Relaxed point defects in SeGe2Te (P63mc)

Each is one defect in a periodic cell, named by the atoms that it adds and removes. Nearby atoms may have rearranged, and its site needn't be the most stable one. Unless it was free, the lattice is the bulk crystal's, which may come from another functional.

Ge in place of one Se atom (Ge29Se13Te14, charge -1, atomic moments summing to 0.6 μB), loosely relaxed in r2SCAN+rVV10:
56
Lattice="-7.7775 6.7355 0 -9.7219 -3.3678 0 -1.9444 3.3678 15.904" pbc="T T T"
Ge -7.897 -2.251 1.156
Ge -9.753 0.952 1.166
Ge -1.822 1.152 1.178
Ge -13.636 1.072 1.291
Ge -5.842 1.082 1.289
Ge -7.805 4.432 1.294
Ge -11.682 4.452 1.297
Ge -11.588 0.142 3.148
Ge -7.729 0.124 3.136
Ge -3.731 0.147 3.086
Ge -13.622 3.529 3.106
Ge -7.727 6.848 3.141
Ge -9.709 3.441 3.157
Ge -5.773 3.473 3.188
Te -9.699 -1.042 4.672
Te -15.534 2.329 4.692
Te -11.691 2.342 4.689
Te -7.774 2.342 4.695
Te -3.86 2.32 4.689
Te -13.572 5.726 4.65
Te -9.692 5.677 4.694
Se -13.643 1.123 8.046
Se -9.77 1.118 8.041
Se -5.867 1.12 8.03
Se -15.597 4.491 8.036
Se -11.695 4.493 8.042
Se -7.809 4.492 8.039
Se -9.762 7.867 8.033
Ge -11.64 2.292 9.348
Ge -7.733 2.295 9.344
Ge -17.472 5.663 9.344
Ge -13.601 5.667 9.341
Ge -9.718 5.672 9.336
Ge -5.817 5.654 9.342
Ge -3.861 2.285 9.351
Ge -11.726 -0.094 11.224
Ge -13.666 3.263 11.223
Ge -9.788 3.265 11.222
Ge -5.89 3.284 11.19
Ge -15.619 6.641 11.193
Ge -11.723 6.623 11.193
Ge -7.842 6.637 11.2
Te -15.58 4.423 12.729
Te -7.793 4.415 12.73
Te -13.627 7.79 12.707
Te -9.753 7.78 12.731
Te -9.737 1.049 12.752
Te -11.684 4.412 12.759
Te -3.907 4.414 12.759
Ge -11.643 2.218 15.664
Se -7.712 2.248 15.895
Se -17.469 5.574 15.899
Se -13.583 5.64 15.894
Se -9.674 5.622 15.895
Se -5.821 5.612 15.892
Se -11.645 8.964 15.894

Ge in place of one Te atom (Ge29Se14Te13, charge -2), loosely relaxed in r2SCAN+rVV10:
56
Lattice="-7.7775 6.7355 0 -9.7219 -3.3678 0 -1.9444 3.3678 15.904" pbc="T T T"
Se -7.755 2.253 0.001
Ge -1.969 1.089 1.242
Ge -7.841 -2.378 1.257
Ge -9.722 1.106 1.26
Ge -11.708 4.479 1.267
Ge -7.748 4.593 1.299
Ge -13.366 0.915 1.39
Ge -6.131 0.964 1.442
Ge -3.819 0.125 3.078
Ge -13.55 3.493 3.113
Ge -9.65 3.497 3.103
Ge -5.764 3.493 3.06
Ge -11.448 0.025 3.212
Ge -17.44 3.654 3.173
Ge -7.898 -0.002 3.257
Te -15.54 2.334 4.623
Te -11.62 2.327 4.634
Te -7.752 2.336 4.636
Te -3.861 2.336 4.613
Te -13.597 5.696 4.648
Te -9.71 5.714 4.626
Ge -9.714 -1.06 4.669
Se -13.651 1.12 8.038
Se -9.763 1.118 8.022
Se -5.872 1.116 8.035
Se -15.591 4.487 8.022
Se -11.698 4.481 8.038
Se -7.817 4.484 8.039
Se -9.761 7.856 8.024
Ge -11.637 2.283 9.343
Ge -7.751 2.283 9.342
Ge -3.862 2.289 9.344
Ge -13.592 5.648 9.342
Ge -17.482 5.66 9.326
Ge -9.702 5.66 9.342
Ge -5.812 5.666 9.34
Ge -11.733 -0.106 11.207
Ge -13.679 3.263 11.205
Ge -9.786 3.257 11.206
Ge -5.9 3.264 11.198
Ge -15.63 6.624 11.197
Ge -11.727 6.629 11.195
Ge -7.842 6.625 11.203
Te -9.743 1.039 12.735
Te -15.58 4.411 12.733
Te -11.691 4.415 12.729
Te -7.795 4.409 12.739
Te -3.91 4.415 12.729
Te -13.638 7.776 12.716
Te -9.744 7.774 12.729
Se -17.498 5.617 15.847
Se -11.592 2.267 15.855
Se -7.769 2.251 15.886
Se -13.557 5.638 15.878
Se -5.7 5.635 15.877
Se -11.647 9.004 15.851

Ge in place of one Te atom (Ge29Se14Te13, charge -1, atomic moments summing to 0.6 μB), loosely relaxed in r2SCAN+rVV10:
56
Lattice="-7.7775 6.7355 0 -9.7219 -3.3678 0 -1.9444 3.3678 15.904" pbc="T T T"
Se -3.816 2.231 0.03
Se -7.753 2.277 0.009
Ge -7.808 -2.337 1.284
Ge -9.705 1.098 1.289
Ge -1.958 1.094 1.297
Ge -11.672 4.469 1.268
Ge -7.721 4.541 1.314
Ge -13.451 0.981 1.381
Ge -6.013 1.02 1.4
Ge -3.813 0.122 3.166
Ge -13.547 3.489 3.176
Ge -9.651 3.505 3.166
Ge -5.756 3.484 3.163
Ge -11.439 0.042 3.296
Ge -7.882 0.015 3.269
Ge -17.417 3.667 3.286
Ge -9.679 -1.023 4.728
Te -15.524 2.335 4.692
Te -11.615 2.348 4.685
Te -7.752 2.336 4.678
Te -3.835 2.342 4.683
Te -13.605 5.707 4.687
Te -9.686 5.719 4.689
Se -13.657 1.113 7.994
Se -9.769 1.108 7.982
Se -5.884 1.109 7.994
Se -15.609 4.478 7.981
Se -11.715 4.477 7.997
Se -7.827 4.478 7.991
Se -9.77 7.852 7.981
Ge -11.651 2.274 9.297
Ge -7.769 2.277 9.295
Ge -3.876 2.277 9.294
Ge -17.486 5.648 9.286
Ge -13.603 5.644 9.294
Ge -5.824 5.65 9.293
Ge -9.713 5.655 9.291
Ge -11.752 -0.106 11.161
Ge -13.689 3.26 11.161
Ge -9.795 3.255 11.163
Ge -5.911 3.263 11.159
Ge -15.635 6.623 11.16
Ge -11.739 6.624 11.154
Ge -7.855 6.625 11.157
Te -9.759 1.032 12.692
Te -15.596 4.402 12.693
Te -11.7 4.406 12.688
Te -7.81 4.411 12.694
Te -3.926 4.414 12.694
Te -13.643 7.777 12.682
Te -9.753 7.779 12.688
Se -7.765 2.245 15.895
Se -11.61 2.26 15.887
Se -17.439 5.602 15.895
Se -13.556 5.617 15.894
Se -11.627 8.987 15.891
